Relaxed structures: Zn2SnSe4

In Zn2SnSe4, a fraction x of the Se atoms was replaced by S. Every composition used one cell of 7 atoms with 4 of these sites, and the atoms and the lattice relaxed.

Zn2SnSe4 (I-42m), relaxed in SG4 (VASP):
{"group": "I-42m", "cell": {"a": 5.592, "c": 11.109}, "sites": [["Se", "8i", 0.2246, 0.2246, 0.6209], ["Sn", "2a", 0, 0, 0], ["Zn", "4d", 0, 0.5, 0.25]]}

Zn2SnSe4 (I-42m), relaxed in r2SCAN+D3(BJ) (our DFT code):
{"group": "I-42m", "cell": {"a": 5.626, "c": 11.14}, "sites": [["Se", "8i", 0.2294, 0.2294, 0.6221], ["Sn", "2a", 0, 0, 0], ["Zn", "4d", 0, 0.5, 0.25]]}

Zn2SnSe4 (I-42m), relaxed in M06-SX (VASP):
{"group": "I-42m", "cell": {"a": 5.667, "c": 11.114}, "sites": [["Se", "8i", 0.2323, 0.2323, 0.6218], ["Sn", "2a", 0, 0, 0], ["Zn", "4d", 0, 0.5, 0.25]]}

Zn2SnSe4 (I-42m), relaxed in LDA (CP2K):
{"group": "I-42m", "cell": {"a": 5.539, "c": 11.016}, "sites": [["Se", "8i", 0.2244, 0.2244, 0.6204], ["Sn", "2a", 0, 0, 0], ["Zn", "4d", 0, 0.5, 0.25]]}

Zn2SnSe3S (Cm), relaxed in HSE06 (our DFT code):
{"group": "Cm", "cell": {"a": 8.065, "b": 7.979, "c": 6.809, "beta": 125.62}, "sites": [["S", "2a", 0.3745, 0.5, 0.2546], ["Se", "2a", 0.3833, 0, 0.2412], ["Se", "4b", 0.3757, 0.2328, 0.755], ["Sn", "2a", 0.497, 0.5, 0.0033], ["Zn", "4b", 0.4969, 0.2555, 0.4955]]}

Zn2SnSe3S (Cm), relaxed in PBEsol (our DFT code):
{"group": "Cm", "cell": {"a": 7.873, "b": 7.798, "c": 6.735, "beta": 125.15}, "sites": [["S", "2a", 0.3628, 0.5, 0.2522], ["Se", "2a", 0.3922, 0, 0.2395], ["Se", "4b", 0.3773, 0.2227, 0.7572], ["Sn", "2a", 0.4965, 0.5, 0.0032], ["Zn", "4b", 0.497, 0.2559, 0.4954]]}

Zn2SnSe3S (Cm), relaxed in r2SCAN (our DFT code):
{"group": "Cm", "cell": {"a": 7.987, "b": 7.914, "c": 6.794, "beta": 125.41}, "sites": [["S", "2a", 0.3706, 0.5, 0.2547], ["Se", "2a", 0.3873, 0, 0.2429], ["Se", "4b", 0.3758, 0.2299, 0.7542], ["Sn", "2a", 0.4967, 0.5, 0.0034], ["Zn", "4b", 0.4969, 0.256, 0.4953]]}

Zn2SnSe3S (Cm), relaxed in SG4 (VASP):
{"group": "Cm", "cell": {"a": 7.871, "b": 7.795, "c": 6.723, "beta": 125.26}, "sites": [["S", "2a", 0.3615, 0.5, 0.2505], ["Se", "2a", 0.3921, 0, 0.2388], ["Se", "4b", 0.3781, 0.222, 0.7584], ["Sn", "2a", 0.4962, 0.5, 0.0032], ["Zn", "4b", 0.497, 0.2564, 0.4954]]}

Zn2SnSe3S (Cm), relaxed in M06-SX (VASP):
{"group": "Cm", "cell": {"a": 7.947, "b": 7.905, "c": 6.762, "beta": 125.69}, "sites": [["S", "2a", 0.3662, 0.5, 0.2493], ["Se", "2a", 0.3872, 0, 0.2422], ["Se", "4b", 0.3784, 0.2296, 0.7575], ["Sn", "2a", 0.4961, 0.5, 0.003], ["Zn", "4b", 0.4969, 0.2566, 0.4952]]}

Zn2SnSe2S2 (C2), relaxed in PBEsol (our DFT code):
{"group": "C2", "cell": {"a": 12.125, "b": 5.459, "c": 5.497, "beta": 115.95}, "sites": [["S", "4c", 0.1264, 0.2684, 0.8636], ["Se", "4c", 0.1191, 0.7251, 0.3962], ["Sn", "2a", 0, 0.0095, 0], ["Zn", "4c", 0.2493, 0.0018, 0.7598]]}

Zn2SnSe2S2 (C2), relaxed in r2SCAN (our DFT code):
{"group": "C2", "cell": {"a": 12.218, "b": 5.539, "c": 5.573, "beta": 116.19}, "sites": [["S", "4c", 0.1275, 0.2617, 0.8709], ["Se", "4c", 0.1208, 0.7319, 0.3911], ["Sn", "2a", 0, 0.0094, 0], ["Zn", "4c", 0.2494, 0.0018, 0.7602]]}

Zn2SnSe2S2 (C2), relaxed in SG4 (VASP):
{"group": "C2", "cell": {"a": 12.098, "b": 5.458, "c": 5.495, "beta": 116.07}, "sites": [["S", "4c", 0.1256, 0.2686, 0.8623], ["Se", "4c", 0.1187, 0.7246, 0.3959], ["Sn", "2a", 0, 0.0099, 0], ["Zn", "4c", 0.2493, 0.0018, 0.7604]]}

Zn2SnSe2S2 (C2), relaxed in r2SCAN+D3(BJ) (our DFT code):
{"group": "C2", "cell": {"a": 12.153, "b": 5.486, "c": 5.52, "beta": 116.19}, "sites": [["S", "4c", 0.1263, 0.2648, 0.866], ["Se", "4c", 0.12, 0.7286, 0.393], ["Sn", "2a", 0, 0.0097, 0], ["Zn", "4c", 0.2494, 0.0017, 0.7605]]}

Zn2SnSe2S2 (C2), relaxed in M06-SX (VASP):
{"group": "C2", "cell": {"a": 12.168, "b": 5.523, "c": 5.551, "beta": 116.6}, "sites": [["S", "4c", 0.1246, 0.2623, 0.8655], ["Se", "4c", 0.1202, 0.7307, 0.3899], ["Sn", "2a", 0, 0.0101, 0], ["Zn", "4c", 0.2494, 0.0019, 0.7613]]}

Zn2SnSe2S2 (C2), relaxed in LDA (CP2K):
{"group": "C2", "cell": {"a": 11.983, "b": 5.394, "c": 5.43, "beta": 116.03}, "sites": [["S", "4c", 0.1249, 0.2704, 0.8592], ["Se", "4c", 0.1179, 0.7233, 0.3961], ["Sn", "2a", 0, 0.0099, 0], ["Zn", "4c", 0.2494, 0.0013, 0.7605]]}

Zn2SnSeS3 (Cm), relaxed in HSE06 (our DFT code):
{"group": "Cm", "cell": {"a": 7.8, "b": 7.894, "c": 6.624, "beta": 125.2}, "sites": [["S", "2a", 0.3697, 0.5, 0.2555], ["S", "4b", 0.3721, 0.2459, 0.75], ["Se", "2a", 0.3893, 0, 0.2384], ["Sn", "2a", 0.4945, 0.5, 0.9973], ["Zn", "4b", 0.0011, 0.2457, 0.5044]]}

Zn2SnSeS3 (Cm), relaxed in PBEsol (our DFT code):
{"group": "Cm", "cell": {"a": 7.623, "b": 7.709, "c": 6.553, "beta": 124.73}, "sites": [["S", "2a", 0.3584, 0.5, 0.2535], ["S", "4b", 0.3734, 0.2361, 0.752], ["Se", "2a", 0.3981, 0, 0.2361], ["Sn", "2a", 0.4943, 0.5, 0.9974], ["Zn", "4b", 0.0012, 0.2456, 0.5044]]}

Zn2SnSeS3 (Cm), relaxed in r2SCAN (our DFT code):
{"group": "Cm", "cell": {"a": 7.73, "b": 7.811, "c": 6.612, "beta": 125.01}, "sites": [["S", "2a", 0.3657, 0.5, 0.2552], ["S", "4b", 0.3723, 0.242, 0.7494], ["Se", "2a", 0.3929, 0, 0.2397], ["Sn", "2a", 0.4941, 0.5, 0.9972], ["Zn", "4b", 0.0013, 0.2453, 0.5046]]}

Zn2SnSeS3 (Cm), relaxed in SG4 (VASP):
{"group": "Cm", "cell": {"a": 7.623, "b": 7.707, "c": 6.541, "beta": 124.86}, "sites": [["S", "2a", 0.3574, 0.5, 0.2519], ["S", "4b", 0.374, 0.236, 0.753], ["Se", "2a", 0.398, 0, 0.2355], ["Sn", "2a", 0.4941, 0.5, 0.9974], ["Zn", "4b", 0.0012, 0.2452, 0.5046]]}

Zn2SnSeS3 (Cm), relaxed in M06-SX (VASP):
{"group": "Cm", "cell": {"a": 7.716, "b": 7.768, "c": 6.598, "beta": 125.29}, "sites": [["S", "2a", 0.3612, 0.5, 0.249], ["S", "4b", 0.3751, 0.2406, 0.753], ["Se", "2a", 0.392, 0, 0.2383], ["Sn", "2a", 0.4939, 0.5, 0.9974], ["Zn", "4b", 0.0014, 0.2447, 0.5047]]}

Zn2SnS4 (I-42m), relaxed in PBEsol (our DFT code):
{"group": "I-42m", "cell": {"a": 5.357, "c": 10.649}, "sites": [["S", "8i", 0.2324, 0.2324, 0.6236], ["Sn", "2a", 0, 0, 0], ["Zn", "4d", 0, 0.5, 0.25]]}

Zn2SnS4 (I-42m), relaxed in r2SCAN (our DFT code):
{"group": "I-42m", "cell": {"a": 5.427, "c": 10.711}, "sites": [["S", "8i", 0.2384, 0.2384, 0.6248], ["Sn", "2a", 0, 0, 0], ["Zn", "4d", 0, 0.5, 0.25]]}

Zn2SnS4 (I-42m), relaxed in SG4 (VASP):
{"group": "I-42m", "cell": {"a": 5.357, "c": 10.613}, "sites": [["S", "8i", 0.2324, 0.2324, 0.6231], ["Sn", "2a", 0, 0, 0], ["Zn", "4d", 0, 0.5, 0.25]]}

Zn2SnS4 (I-42m), relaxed in r2SCAN+D3(BJ) (our DFT code):
{"group": "I-42m", "cell": {"a": 5.376, "c": 10.657}, "sites": [["S", "8i", 0.2352, 0.2352, 0.6238], ["Sn", "2a", 0, 0, 0], ["Zn", "4d", 0, 0.5, 0.25]]}

Zn2SnS4 (I-42m), relaxed in M06-SX (VASP):
{"group": "I-42m", "cell": {"a": 5.411, "c": 10.646}, "sites": [["S", "8i", 0.2374, 0.2374, 0.6228], ["Sn", "2a", 0, 0, 0], ["Zn", "4d", 0, 0.5, 0.25]]}

Zn2SnS4 (I-42m), relaxed in LDA (CP2K):
{"group": "I-42m", "cell": {"a": 5.283, "c": 10.499}, "sites": [["S", "8i", 0.2295, 0.2295, 0.6219], ["Sn", "2a", 0, 0, 0], ["Zn", "4d", 0, 0.5, 0.25]]}
